Relaxed point defects in SeSr4Te2AsLi (P63/mmc)

Each is one defect in a periodic cell, named by the atoms that it adds and removes. Nearby atoms may have rearranged, and its site needn't be the most stable one. Unless it was free, the lattice is the bulk crystal's, which may come from another functional.

One Se vacancy (As14Li14Se13Sr56Te28), relaxed in r2SCAN+rVV10:
125
Lattice="11.3956 -3.9476 0 -13.6747 15.7902 0 -2.2791 -3.9476 30.9414" pbc="T T T"
Se 4.564 -0.002 0
Se -2.281 3.954 0
Se 2.284 3.952 0
Se -4.563 7.89 0
Se 0.001 7.889 0
Se -6.843 11.845 0
Sr 0.001 2.639 1.745
Sr -4.564 10.523 1.745
Sr -11.39 14.47 1.745
Sr 6.842 -1.316 1.751
Sr 4.556 2.627 1.751
Sr -2.281 6.583 1.751
Sr -9.117 10.527 1.751
Te 9.12 -2.634 3.728
Te 2.275 1.313 3.728
Te -4.558 5.263 3.733
Te -0.001 5.259 3.728
Te -6.833 9.213 3.728
Te -2.279 9.215 3.728
Te -9.12 13.162 3.728
Sr 0 0 5.7
Sr 4.557 0.001 5.698
Sr -2.279 3.946 5.698
Sr 2.28 3.947 5.697
Sr -4.557 7.896 5.698
Sr -0.001 7.894 5.697
Sr -6.837 11.844 5.697
Li 4.557 -2.632 7.731
As 2.279 -1.316 7.733
As 6.837 -1.317 7.732
Li -2.279 1.315 7.732
Li 2.279 1.316 7.732
As 0 2.632 7.733
Li -4.558 5.263 7.73
Li 0 5.263 7.731
As -6.838 6.579 7.732
As -2.279 6.579 7.732
Li -6.837 9.211 7.731
Li -2.279 9.211 7.732
As -9.116 10.527 7.731
As -4.558 10.527 7.733
Sr 0 0 9.768
Sr 4.558 0 9.767
Sr -2.279 3.947 9.767
Sr 2.279 3.948 9.767
Sr -4.558 7.895 9.767
Sr -11.395 11.842 9.767
Sr -6.838 11.842 9.767
Te 4.558 -2.632 11.735
Te -2.279 1.316 11.735
Te 2.279 1.316 11.735
Te -4.558 5.263 11.735
Te 0 5.263 11.735
Te -6.838 9.211 11.735
Te -2.279 9.211 11.735
Sr 2.279 -1.316 13.718
Sr -4.558 2.632 13.718
Sr 0 2.632 13.718
Sr -6.837 6.579 13.718
Sr -2.279 6.579 13.718
Sr -9.116 10.527 13.718
Sr -4.558 10.527 13.718
Se 6.837 -3.948 15.471
Se 0 0 15.471
Se 4.558 0 15.471
Se -2.279 3.948 15.471
Se -9.117 7.895 15.471
Se -4.558 7.895 15.471
Se -11.396 11.843 15.471
Sr 0 -2.632 17.224
Sr 4.558 -2.632 17.224
Sr -2.279 1.316 17.224
Sr 2.279 1.316 17.224
Sr -4.558 5.263 17.224
Sr 0 5.264 17.224
Sr -6.837 9.211 17.224
Te -2.279 -1.315 19.206
Te 2.279 -1.316 19.206
Te -4.558 2.632 19.206
Te 0 2.632 19.206
Te -6.838 6.579 19.206
Te -2.279 6.579 19.206
Te -9.116 10.527 19.206
Sr 2.279 -3.947 21.175
Sr 6.837 -3.947 21.175
Sr 0 0 21.174
Sr -6.837 3.948 21.175
Sr -2.279 3.948 21.174
Sr -9.116 7.895 21.174
Sr -4.558 7.895 21.173
As 0 -2.631 23.209
As 4.558 -2.631 23.21
Li -2.279 -1.316 23.21
Li 2.279 -1.316 23.211
As -2.279 1.316 23.21
As 2.279 1.316 23.21
Li -4.558 2.633 23.211
Li 0 2.632 23.211
As -4.558 5.264 23.209
Li -6.837 6.579 23.21
Li -2.279 6.58 23.209
As -11.396 9.212 23.21
As -6.837 9.211 23.209
Li -9.116 10.527 23.211
Sr 2.279 -3.949 25.245
Sr -4.557 0.001 25.245
Sr -0.001 -0.001 25.244
Sr -6.839 3.948 25.245
Sr -2.279 3.95 25.244
Sr -9.115 7.894 25.244
Sr -4.558 7.895 25.242
Te 4.562 -5.266 27.213
Te -2.279 -1.32 27.213
Te 2.275 -1.318 27.214
Te -4.558 2.637 27.214
Te 0 2.632 27.209
Te -6.833 6.582 27.213
Te -13.679 10.529 27.214
Sr 6.831 -6.575 29.196
Sr 0.006 -2.628 29.196
Sr 4.558 -2.632 29.191
Sr -2.277 1.312 29.191
Sr -9.114 5.268 29.191
Sr -4.559 5.256 29.196
Sr -11.4 9.211 29.19
